Relaxed structures from a DFT study of AlHF adsorbed on Al-terminated γ-TiAl(110)

They can include metastable forms and reference structures, such as a clean host or a free molecule. Learned potentials proposed many of the starting structures, and made any amorphous part.

A slab (Al49FHTi36), relaxed in rev-vdW-DF2 with the first 48 atoms held:
87
Lattice="12.1905 0 0 -4.0635 11.2331 0 0 0 25" pbc="T T F"
Al 0 1.404 6
Al 4.064 1.404 6
Al 8.127 1.404 6
Al 0 4.212 6
Al 4.064 4.212 6
Al 8.127 4.212 6
Al 0 7.021 6
Al 4.064 7.021 6
Al 8.127 7.021 6
Al 0 9.829 6
Al 4.064 9.829 6
Al 8.127 9.829 6
Ti 2.032 0 7.404
Ti 6.095 0 7.404
Ti 10.159 0 7.404
Ti 2.032 2.808 7.404
Ti 6.095 2.808 7.404
Ti 10.159 2.808 7.404
Ti -2.032 5.617 7.404
Ti 2.032 5.617 7.404
Ti 6.095 5.617 7.404
Ti -2.032 8.425 7.404
Ti 2.032 8.425 7.404
Ti 6.095 8.425 7.404
Al 0 1.404 8.808
Al 4.064 1.404 8.808
Al 8.127 1.404 8.808
Al 0 4.212 8.808
Al 4.064 4.212 8.808
Al 8.127 4.212 8.808
Al 0 7.021 8.808
Al 4.064 7.021 8.808
Al 8.127 7.021 8.808
Al 0 9.829 8.808
Al 4.064 9.829 8.808
Al 8.127 9.829 8.808
Ti 2.032 0 10.212
Ti 6.095 0 10.212
Ti 10.159 0 10.212
Ti 2.032 2.808 10.212
Ti 6.095 2.808 10.212
Ti 10.159 2.808 10.212
Ti -2.032 5.617 10.212
Ti 2.032 5.617 10.212
Ti 6.095 5.617 10.212
Ti -2.032 8.425 10.212
Ti 2.032 8.425 10.212
Ti 6.095 8.425 10.212
Al 0.002 1.411 11.634
Al 4.064 1.407 11.633
Al 8.122 1.391 11.641
Al 0 4.217 11.636
Al 4.068 4.221 11.636
Al 8.124 4.2 11.631
Al 0 7.019 11.633
Al 4.069 7.029 11.638
Al 8.13 7.015 11.62
Al -0.004 9.826 11.644
Al 8.133 9.843 11.626
Al 4.057 9.822 11.65
Ti 2.035 2.836 13.039
Ti 6.094 2.79 13.045
Ti 10.155 2.803 13.046
Ti 6.119 5.617 13.037
Ti 10.131 5.606 13.041
Ti -2.067 8.43 13.025
Ti 6.162 8.432 13.036
Ti 2.041 0.014 13.052
Ti 2.05 5.636 13.056
Ti 1.997 8.418 13.069
Ti 2.007 11.208 13.073
Ti 6.11 11.23 13.061
Al -0.07 7.001 14.336
Al 4.139 7.027 14.343
Al 0.011 1.421 14.363
Al 4.045 1.431 14.356
Al 8.127 1.387 14.373
Al -0.012 4.223 14.36
Al 4.083 4.229 14.365
Al 8.123 4.196 14.363
Al 8.135 7.015 14.366
Al 4.122 9.811 14.37
Al 8.154 9.844 14.375
Al -0.151 9.865 14.494
Al 1.926 8.529 15.725
F 0.506 9.657 16.233
H 2.466 8.043 17.144

A slab (Al49FHTi36), relaxed in rev-vdW-DF2 with the first 48 atoms held:
87
Lattice="12.1905 0 0 -4.0635 11.2331 0 0 0 25" pbc="T T F"
Al 0 1.404 6
Al 4.064 1.404 6
Al 8.127 1.404 6
Al 0 4.212 6
Al 4.064 4.212 6
Al 8.127 4.212 6
Al 0 7.021 6
Al 4.064 7.021 6
Al 8.127 7.021 6
Al 0 9.829 6
Al 4.064 9.829 6
Al 8.127 9.829 6
Ti 2.032 0 7.404
Ti 6.095 0 7.404
Ti 10.159 0 7.404
Ti 2.032 2.808 7.404
Ti 6.095 2.808 7.404
Ti 10.159 2.808 7.404
Ti -2.032 5.617 7.404
Ti 2.032 5.617 7.404
Ti 6.095 5.617 7.404
Ti -2.032 8.425 7.404
Ti 2.032 8.425 7.404
Ti 6.095 8.425 7.404
Al 0 1.404 8.808
Al 4.064 1.404 8.808
Al 8.127 1.404 8.808
Al 0 4.212 8.808
Al 4.064 4.212 8.808
Al 8.127 4.212 8.808
Al 0 7.021 8.808
Al 4.064 7.021 8.808
Al 8.127 7.021 8.808
Al 0 9.829 8.808
Al 4.064 9.829 8.808
Al 8.127 9.829 8.808
Ti 2.032 0 10.212
Ti 6.095 0 10.212
Ti 10.159 0 10.212
Ti 2.032 2.808 10.212
Ti 6.095 2.808 10.212
Ti 10.159 2.808 10.212
Ti -2.032 5.617 10.212
Ti 2.032 5.617 10.212
Ti 6.095 5.617 10.212
Ti -2.032 8.425 10.212
Ti 2.032 8.425 10.212
Ti 6.095 8.425 10.212
Al 0 1.414 11.622
Al 4.064 1.405 11.641
Al 0.004 4.223 11.629
Al 4.068 4.206 11.641
Al 8.122 4.205 11.64
Al 0.003 7.029 11.635
Al 4.066 7.022 11.638
Al 8.122 7.012 11.635
Al -0.004 9.832 11.635
Al 4.062 9.835 11.638
Al 8.124 9.82 11.622
Al 8.131 1.402 11.652
Ti 1.984 -0.001 13.027
Ti 10.213 0.005 13.035
Ti 2.014 2.818 13.04
Ti -2.019 5.623 13.038
Ti 2.033 5.635 13.046
Ti -2.05 8.423 13.042
Ti 2.027 8.443 13.048
Ti 6.105 8.424 13.049
Ti 6.087 0.002 13.072
Ti 6.09 2.776 13.096
Ti 10.184 2.822 13.053
Ti 6.088 5.596 13.055
Al 4.115 9.846 14.341
Al 0.001 1.416 14.374
Al 3.958 1.407 14.367
Al 0.005 4.23 14.364
Al 4.044 4.21 14.378
Al 8.146 4.226 14.354
Al -0.005 7.039 14.365
Al 4.069 7.034 14.367
Al 8.126 7.012 14.358
Al -0.061 9.835 14.352
Al 8.127 9.822 14.367
Al 8.332 1.445 14.524
Al 6.265 0.378 15.651
H 7.739 1.298 16.149
F 5.67 0.03 17.18

A slab (Al49FHTi36), relaxed in rev-vdW-DF2 with the first 48 atoms held:
87
Lattice="12.1905 0 0 -4.0635 11.2331 0 0 0 25" pbc="T T F"
Al 0 1.404 6
Al 4.064 1.404 6
Al 8.127 1.404 6
Al 0 4.212 6
Al 4.064 4.212 6
Al 8.127 4.212 6
Al 0 7.021 6
Al 4.064 7.021 6
Al 8.127 7.021 6
Al 0 9.829 6
Al 4.064 9.829 6
Al 8.127 9.829 6
Ti 2.032 0 7.404
Ti 6.095 0 7.404
Ti 10.159 0 7.404
Ti 2.032 2.808 7.404
Ti 6.095 2.808 7.404
Ti 10.159 2.808 7.404
Ti -2.032 5.617 7.404
Ti 2.032 5.617 7.404
Ti 6.095 5.617 7.404
Ti -2.032 8.425 7.404
Ti 2.032 8.425 7.404
Ti 6.095 8.425 7.404
Al 0 1.404 8.808
Al 4.064 1.404 8.808
Al 8.127 1.404 8.808
Al 0 4.212 8.808
Al 4.064 4.212 8.808
Al 8.127 4.212 8.808
Al 0 7.021 8.808
Al 4.064 7.021 8.808
Al 8.127 7.021 8.808
Al 0 9.829 8.808
Al 4.064 9.829 8.808
Al 8.127 9.829 8.808
Ti 2.032 0 10.212
Ti 6.095 0 10.212
Ti 10.159 0 10.212
Ti 2.032 2.808 10.212
Ti 6.095 2.808 10.212
Ti 10.159 2.808 10.212
Ti -2.032 5.617 10.212
Ti 2.032 5.617 10.212
Ti 6.095 5.617 10.212
Ti -2.032 8.425 10.212
Ti 2.032 8.425 10.212
Ti 6.095 8.425 10.212
Al 0.003 1.414 11.635
Al 4.06 1.404 11.637
Al 8.127 1.393 11.634
Al 0.005 4.221 11.643
Al 4.063 4.219 11.64
Al 8.127 4.2 11.628
Al 0 7.019 11.64
Al 8.126 7.01 11.623
Al -0.007 9.828 11.633
Al 4.059 9.821 11.638
Al 8.129 9.839 11.623
Al 4.069 7.024 11.652
Ti 2.021 0.011 13.043
Ti 6.105 2.786 13.037
Ti 10.151 2.799 13.045
Ti 10.134 5.606 13.043
Ti -2.073 8.425 13.026
Ti 6.153 8.42 13.039
Ti 2.012 11.215 13.045
Ti 2.035 2.836 13.056
Ti 6.118 5.604 13.051
Ti 2.036 5.65 13.097
Ti 2.015 8.421 13.074
Ti 6.112 11.225 13.051
Al 4.11 9.807 14.339
Al 0.002 1.416 14.362
Al 4.056 1.396 14.365
Al 8.131 1.378 14.362
Al -0.018 4.22 14.373
Al 4.09 4.197 14.358
Al 8.124 4.191 14.365
Al -0.105 7.017 14.366
Al 8.127 7.009 14.375
Al -0.065 9.825 14.356
Al 8.137 9.835 14.367
Al 4.271 6.98 14.527
Al 2.203 8.047 15.654
H 3.676 7.13 16.151
F 1.605 8.402 17.18
